Relaxed structures from a DFT study of AlH3(N(CH3)3) adsorbed on Al/Sc-terminated Al3Sc(111) precovered with 10.3 Sc per nm²

They can include metastable forms and reference structures, such as a clean host or a free molecule. Learned potentials proposed many of the starting structures, and made any amorphous part.

A slab (Al48Sc28), relaxed in rev-vdW-DF2 with the first 32 atoms held:
76
Lattice="11.5808 0 0 -5.7904 10.0292 0 0 0 25" pbc="T T F"
Sc 0 0 6
Al 2.895 0 6
Sc 5.79 0 6
Al 8.686 0 6
Al -1.448 2.507 6
Al 1.448 2.507 6
Al 4.343 2.507 6
Al 7.238 2.507 6
Sc -2.895 5.015 6
Al 0 5.015 6
Sc 2.895 5.015 6
Al 5.79 5.015 6
Al -4.343 7.522 6
Al -1.448 7.522 6
Al 1.448 7.522 6
Al 4.343 7.522 6
Al 1.448 0.836 8.364
Al 4.343 0.836 8.364
Al 7.238 0.836 8.364
Al 10.133 0.836 8.364
Sc 0 3.343 8.364
Al 2.895 3.343 8.364
Sc 5.79 3.343 8.364
Al 8.686 3.343 8.364
Al -1.448 5.85 8.364
Al 1.448 5.85 8.364
Al 4.343 5.85 8.364
Al 7.238 5.85 8.364
Sc -2.895 8.358 8.364
Al 0 8.358 8.364
Sc 2.895 8.358 8.364
Al 5.79 8.358 8.364
Al -0.003 1.676 10.746
Sc 2.892 1.674 10.746
Al 5.787 1.677 10.745
Sc 8.682 1.673 10.746
Al -1.451 4.18 10.743
Al 1.442 4.18 10.747
Al 4.34 4.181 10.743
Al 7.233 4.179 10.746
Al -2.899 6.69 10.746
Sc -0.003 6.688 10.746
Al 2.892 6.691 10.745
Sc 5.787 6.688 10.746
Al -4.344 9.194 10.743
Al -1.454 9.194 10.745
Al 1.446 9.195 10.743
Al 4.337 9.194 10.746
Sc 5.781 0.006 13.077
Sc 11.572 0.006 13.076
Al -1.407 2.541 13.107
Al 1.396 2.537 13.104
Al 4.384 2.541 13.106
Al 7.188 2.536 13.107
Al -0.009 4.963 13.107
Sc 2.885 5.021 13.077
Al 5.781 4.963 13.107
Sc 8.675 5.019 13.075
Al -4.302 7.555 13.106
Al -1.498 7.55 13.105
Al 1.488 7.556 13.108
Al 4.292 7.553 13.105
Al -2.904 9.977 13.107
Al 2.887 9.977 13.106
Sc 2.9 1.668 15.438
Sc 8.691 1.668 15.441
Sc 0.005 6.684 15.44
Sc 5.794 6.685 15.439
Sc 0.002 3.342 15.499
Sc 5.791 3.342 15.499
Sc -2.893 8.356 15.5
Sc 2.896 8.357 15.501
Sc -2.884 5.008 16.037
Sc 2.906 5.008 16.037
Sc -5.78 10.024 16.037
Sc 0.012 10.023 16.036

A slab (Al48Sc28), relaxed in rev-vdW-DF2 with the first 32 atoms held:
76
Lattice="11.5808 0 0 -5.7904 10.0292 0 0 0 25" pbc="T T F"
Sc 0 0 6
Al 2.895 0 6
Sc 5.79 0 6
Al 8.686 0 6
Al -1.448 2.507 6
Al 1.448 2.507 6
Al 4.343 2.507 6
Al 7.238 2.507 6
Sc -2.895 5.015 6
Al 0 5.015 6
Sc 2.895 5.015 6
Al 5.79 5.015 6
Al -4.343 7.522 6
Al -1.448 7.522 6
Al 1.448 7.522 6
Al 4.343 7.522 6
Al 1.448 0.836 8.364
Al 4.343 0.836 8.364
Al 7.238 0.836 8.364
Al 10.133 0.836 8.364
Sc 0 3.343 8.364
Al 2.895 3.343 8.364
Sc 5.79 3.343 8.364
Al 8.686 3.343 8.364
Al -1.448 5.85 8.364
Al 1.448 5.85 8.364
Al 4.343 5.85 8.364
Al 7.238 5.85 8.364
Sc -2.895 8.358 8.364
Al 0 8.358 8.364
Sc 2.895 8.358 8.364
Al 5.79 8.358 8.364
Sc 2.954 1.66 10.729
Al 5.82 1.693 10.733
Al -1.457 4.146 10.73
Sc -0.048 6.641 10.729
Sc 5.768 6.751 10.732
Al 4.308 9.216 10.736
Al 0.018 1.684 10.759
Sc 8.682 1.674 10.786
Al 1.493 4.162 10.763
Al 4.331 4.234 10.753
Al 7.214 4.192 10.758
Al -2.915 6.721 10.764
Al 2.85 6.658 10.767
Al -4.311 9.194 10.764
Al -1.473 9.165 10.766
Al 1.443 9.175 10.759
Al 4.562 2.661 13.022
Al 0.008 4.746 13.023
Al 4.101 7.65 13.028
Sc 5.78 0.034 13.075
Al 1.573 2.421 13.067
Sc -2.876 5.006 13.071
Al 5.796 5.18 13.07
Al 1.295 7.464 13.07
Sc 5.763 10.018 13.073
Al -1.544 7.502 13.226
Al -4.322 7.617 13.236
Al -2.838 9.961 13.238
Al 8.596 0.078 13.33
Al 10.103 2.401 13.333
Al 7.338 2.546 13.324
Sc 2.887 5.023 13.462
Sc 3.394 1.84 15.37
Sc -0.113 6.17 15.37
Sc 5.388 7.034 15.376
Sc 0.412 3.018 15.478
Sc 5.869 3.873 15.478
Sc 2.396 8.164 15.479
Sc -3.192 6.552 15.727
Sc -1.198 9.005 15.726
Sc -4.316 9.515 15.739
Sc 10.12 0.507 15.808
Sc 6.959 1.01 15.808
Sc 8.971 3.498 15.814

A slab (Al49C3H12NSc28), relaxed in rev-vdW-DF2 with the first 32 atoms held:
93
Lattice="11.5808 0 0 -5.7904 10.0292 0 0 0 27.5" pbc="T T F"
Sc 0 0 6
Al 2.895 0 6
Sc 5.79 0 6
Al 8.686 0 6
Al -1.448 2.507 6
Al 1.448 2.507 6
Al 4.343 2.507 6
Al 7.238 2.507 6
Sc -2.895 5.015 6
Al 0 5.015 6
Sc 2.895 5.015 6
Al 5.79 5.015 6
Al -4.343 7.522 6
Al -1.448 7.522 6
Al 1.448 7.522 6
Al 4.343 7.522 6
Al 1.448 0.836 8.364
Al 4.343 0.836 8.364
Al 7.238 0.836 8.364
Al 10.133 0.836 8.364
Sc 0 3.343 8.364
Al 2.895 3.343 8.364
Sc 5.79 3.343 8.364
Al 8.686 3.343 8.364
Al -1.448 5.85 8.364
Al 1.448 5.85 8.364
Al 4.343 5.85 8.364
Al 7.238 5.85 8.364
Sc -2.895 8.358 8.364
Al 0 8.358 8.364
Sc 2.895 8.358 8.364
Al 5.79 8.358 8.364
Al -0.005 1.689 10.742
Sc 2.896 1.673 10.736
Sc 8.68 1.672 10.743
Al 1.45 4.179 10.75
Sc -0.004 6.69 10.741
Al 2.901 6.681 10.734
Sc 5.785 6.69 10.736
Al -4.343 9.195 10.742
Al -1.454 9.2 10.733
Al 1.442 9.204 10.733
Al 4.331 9.197 10.746
Al 5.788 1.676 10.766
Al -1.467 4.182 10.758
Al 4.341 4.182 10.758
Al 7.24 4.183 10.778
Al -2.911 6.669 10.75
Al 0.011 4.936 13.035
Al -1.564 7.567 13.007
Al 1.546 7.579 13.009
Sc -0.009 0.032 13.06
Al -1.409 2.54 13.109
Al 1.428 2.534 13.098
Al 4.379 2.525 13.115
Al 7.184 2.515 13.124
Sc 2.887 5.041 13.141
Al 5.778 4.955 13.099
Al -4.341 7.568 13.113
Al 4.319 7.571 13.105
Al -2.922 9.98 13.096
Sc -0.021 9.996 13.119
Al 2.898 9.985 13.125
Sc 8.672 5.03 13.225
Sc -0.016 6.8 15.186
Sc 2.915 1.62 15.449
Sc 5.77 6.63 15.444
Sc 8.688 1.668 15.458
Sc 0.047 3.326 15.492
Sc 5.782 3.358 15.506
Sc -2.878 8.315 15.478
Sc 2.861 8.286 15.488
H -0.764 5.103 15.918
Sc 5.721 9.894 15.996
Sc 5.811 0.052 16.111
Sc 2.674 4.879 16.164
Sc -2.657 5.032 16.404
H 1.06 3.988 17.221
Al 0.022 5.558 17.596
H -1.444 4.781 18.065
H 2.62 6.295 18.916
H 2.606 4.493 19.027
C 2.269 5.43 19.501
N 0.79 5.441 19.568
H 0.63 3.338 19.678
H 0.694 7.543 19.765
H -0.783 4.232 20.3
C 0.313 4.218 20.253
C 0.332 6.649 20.292
H -0.766 6.669 20.307
H 2.705 5.478 20.515
H 0.73 4.165 21.275
H 0.717 6.646 21.327

A slab (Al49C3H12NSc28), relaxed in rev-vdW-DF2 with the first 32 atoms held:
93
Lattice="11.5808 0 0 -5.7904 10.0292 0 0 0 27.5" pbc="T T F"
Sc 0 0 6
Al 2.895 0 6
Sc 5.79 0 6
Al 8.686 0 6
Al -1.448 2.507 6
Al 1.448 2.507 6
Al 4.343 2.507 6
Al 7.238 2.507 6
Sc -2.895 5.015 6
Al 0 5.015 6
Sc 2.895 5.015 6
Al 5.79 5.015 6
Al -4.343 7.522 6
Al -1.448 7.522 6
Al 1.448 7.522 6
Al 4.343 7.522 6
Al 1.448 0.836 8.364
Al 4.343 0.836 8.364
Al 7.238 0.836 8.364
Al 10.133 0.836 8.364
Sc 0 3.343 8.364
Al 2.895 3.343 8.364
Sc 5.79 3.343 8.364
Al 8.686 3.343 8.364
Al -1.448 5.85 8.364
Al 1.448 5.85 8.364
Al 4.343 5.85 8.364
Al 7.238 5.85 8.364
Sc -2.895 8.358 8.364
Al 0 8.358 8.364
Sc 2.895 8.358 8.364
Al 5.79 8.358 8.364
Sc 2.896 1.671 10.742
Al 5.788 1.673 10.75
Sc 8.683 1.686 10.73
Al 7.225 4.18 10.734
Al -2.906 6.702 10.74
Sc -0.016 6.683 10.73
Al 2.887 6.679 10.743
Sc 5.789 6.683 10.733
Al 1.439 9.199 10.731
Al 0 1.666 10.773
Al -1.443 4.176 10.751
Al 1.443 4.177 10.754
Al 4.328 4.179 10.751
Al -4.358 9.206 10.767
Al -1.456 9.194 10.757
Al 4.354 9.206 10.753
Al 1.467 7.544 13.041
Al 4.288 7.532 13.037
Al 2.889 9.998 13.039
Sc 5.797 0.003 13.11
Al 1.407 2.534 13.095
Al 4.39 2.53 13.108
Al 7.204 2.534 13.1
Al -1.415 2.57 13.111
Al 5.762 4.94 13.081
Al -0.038 4.971 13.111
Sc 2.869 5.023 13.144
Sc 8.642 5.035 13.057
Al -1.489 7.54 13.117
Al -4.299 7.571 13.092
Al -2.887 9.982 13.12
Sc 11.561 0.017 13.241
Sc 2.847 8.405 15.335
Sc 8.734 1.639 15.438
Sc 2.904 1.684 15.446
Sc 5.81 6.641 15.391
Sc 0.07 6.677 15.447
Sc 0.078 3.328 15.495
Sc 5.832 3.31 15.49
Sc -2.874 8.353 15.502
Sc -2.7 4.992 15.981
H 4.733 8.226 15.957
Sc 5.777 0.021 16.096
Sc 3.155 5.165 16.164
Sc 5.734 9.824 16.438
H 4.872 5.959 17.127
Al 4.061 7.673 17.662
H 5.423 8.629 18.101
H 3.742 4.838 18.959
H 2.213 5.787 19.093
H 5.84 5.851 19.452
C 3.194 5.588 19.553
N 3.98 6.842 19.608
C 5.338 6.558 20.127
H 2.294 8.03 20.07
H 5.917 7.489 20.154
C 3.294 7.826 20.476
H 3.869 8.762 20.486
H 3.042 5.178 20.567
H 5.277 6.124 21.141
H 3.206 7.436 21.505

A slab (Al49C3H12NSc28), relaxed in rev-vdW-DF2 with the first 32 atoms held:
93
Lattice="11.5808 0 0 -5.7904 10.0292 0 0 0 27.5" pbc="T T F"
Sc 0 0 6
Al 2.895 0 6
Sc 5.79 0 6
Al 8.686 0 6
Al -1.448 2.507 6
Al 1.448 2.507 6
Al 4.343 2.507 6
Al 7.238 2.507 6
Sc -2.895 5.015 6
Al 0 5.015 6
Sc 2.895 5.015 6
Al 5.79 5.015 6
Al -4.343 7.522 6
Al -1.448 7.522 6
Al 1.448 7.522 6
Al 4.343 7.522 6
Al 1.448 0.836 8.364
Al 4.343 0.836 8.364
Al 7.238 0.836 8.364
Al 10.133 0.836 8.364
Sc 0 3.343 8.364
Al 2.895 3.343 8.364
Sc 5.79 3.343 8.364
Al 8.686 3.343 8.364
Al -1.448 5.85 8.364
Al 1.448 5.85 8.364
Al 4.343 5.85 8.364
Al 7.238 5.85 8.364
Sc -2.895 8.358 8.364
Al 0 8.358 8.364
Sc 2.895 8.358 8.364
Al 5.79 8.358 8.364
Al -0.008 1.673 10.733
Sc 2.89 1.673 10.741
Al 5.792 1.669 10.75
Sc 8.685 1.671 10.735
Al -1.449 4.179 10.742
Al 7.221 4.174 10.742
Al -2.904 6.694 10.746
Sc -0.005 6.689 10.736
Sc 5.787 6.691 10.743
Al -4.355 9.193 10.733
Al -1.44 9.191 10.734
Al 1.455 4.2 10.75
Al 4.33 4.194 10.758
Al 2.894 6.682 10.777
Al 1.444 9.194 10.758
Al 4.338 9.193 10.766
Al 4.417 2.538 13.036
Al 1.351 2.585 13.008
Al -2.894 9.915 13.01
Sc 0.019 0.035 13.12
Al 7.206 2.511 13.098
Al -1.418 2.555 13.095
Al -0.038 4.991 13.113
Al 5.782 4.965 13.109
Sc 8.654 5.006 13.061
Al -4.303 7.542 13.124
Al -1.502 7.518 13.104
Al 1.494 7.562 13.099
Al 4.309 7.564 13.123
Sc -0.026 10.023 13.142
Al 2.899 9.989 13.114
Sc 2.876 5.019 13.224
Sc 2.791 1.629 15.187
Sc 8.742 1.68 15.448
Sc 0.039 6.734 15.443
Sc 5.83 3.312 15.491
Sc 0.047 3.35 15.478
Sc 5.796 6.687 15.458
Sc -2.849 8.422 15.487
Sc 2.879 8.358 15.505
H 3.885 3.126 15.919
Sc -2.809 5.14 15.996
Sc 5.758 9.987 16.112
Sc 5.797 0.262 16.166
Sc 2.998 4.801 16.402
H 5.762 2.107 17.221
Al 3.885 2.22 17.597
H 3.824 3.878 18.063
H -1.238 9.634 18.926
H 6.103 0.526 19.023
C 5.127 0.347 19.504
N 4.373 1.62 19.569
H 6.112 2.815 19.675
H 2.508 0.646 19.773
C 3.1 1.41 20.297
H 2.531 2.349 20.312
C 5.191 2.649 20.251
H 4.629 3.59 20.294
H -0.479 9.98 20.518
H 3.3 1.081 21.332
H 5.447 2.318 21.273

A slab (Al48Sc28), relaxed in rev-vdW-DF2 with the first 32 atoms held:
76
Lattice="11.5808 0 0 -5.7904 10.0292 0 0 0 27.5" pbc="T T F"
Sc 0 0 6
Al 2.895 0 6
Sc 5.79 0 6
Al 8.686 0 6
Al -1.448 2.507 6
Al 1.448 2.507 6
Al 4.343 2.507 6
Al 7.238 2.507 6
Sc -2.895 5.015 6
Al 0 5.015 6
Sc 2.895 5.015 6
Al 5.79 5.015 6
Al -4.343 7.522 6
Al -1.448 7.522 6
Al 1.448 7.522 6
Al 4.343 7.522 6
Al 1.448 0.836 8.364
Al 4.343 0.836 8.364
Al 7.238 0.836 8.364
Al 10.133 0.836 8.364
Sc 0 3.343 8.364
Al 2.895 3.343 8.364
Sc 5.79 3.343 8.364
Al 8.686 3.343 8.364
Al -1.448 5.85 8.364
Al 1.448 5.85 8.364
Al 4.343 5.85 8.364
Al 7.238 5.85 8.364
Sc -2.895 8.358 8.364
Al 0 8.358 8.364
Sc 2.895 8.358 8.364
Al 5.79 8.358 8.364
Al -0.003 1.677 10.743
Sc 2.892 1.673 10.747
Al 5.787 1.677 10.743
Sc 8.683 1.673 10.747
Al -1.45 4.18 10.741
Al 1.441 4.179 10.743
Al 4.341 4.18 10.742
Al 7.232 4.179 10.743
Al -2.899 6.691 10.743
Sc -0.003 6.688 10.747
Al 2.892 6.691 10.743
Sc 5.787 6.688 10.747
Al -4.345 9.195 10.741
Al -1.454 9.194 10.743
Al 1.446 9.195 10.742
Al 4.337 9.194 10.743
Sc 5.778 0.007 13.071
Sc 11.569 0.007 13.071
Al -1.408 2.542 13.105
Al 1.397 2.537 13.103
Al 4.382 2.542 13.105
Al 7.187 2.537 13.103
Al -0.01 4.964 13.105
Sc 2.883 5.022 13.071
Al 5.78 4.963 13.105
Sc 8.674 5.021 13.07
Al -4.303 7.557 13.105
Al -1.499 7.551 13.103
Al 1.487 7.557 13.105
Al 4.292 7.551 13.103
Al -2.906 9.978 13.105
Al 2.885 9.978 13.105
Sc 2.898 1.671 15.439
Sc 8.688 1.671 15.439
Sc 0.002 6.686 15.439
Sc 5.792 6.686 15.439
Sc 0 3.345 15.498
Sc 5.79 3.344 15.498
Sc -2.896 8.359 15.498
Sc 2.895 8.359 15.498
Sc -2.886 5.011 16.025
Sc 2.903 5.01 16.025
Sc -5.781 10.027 16.025
Sc 0.009 10.026 16.025
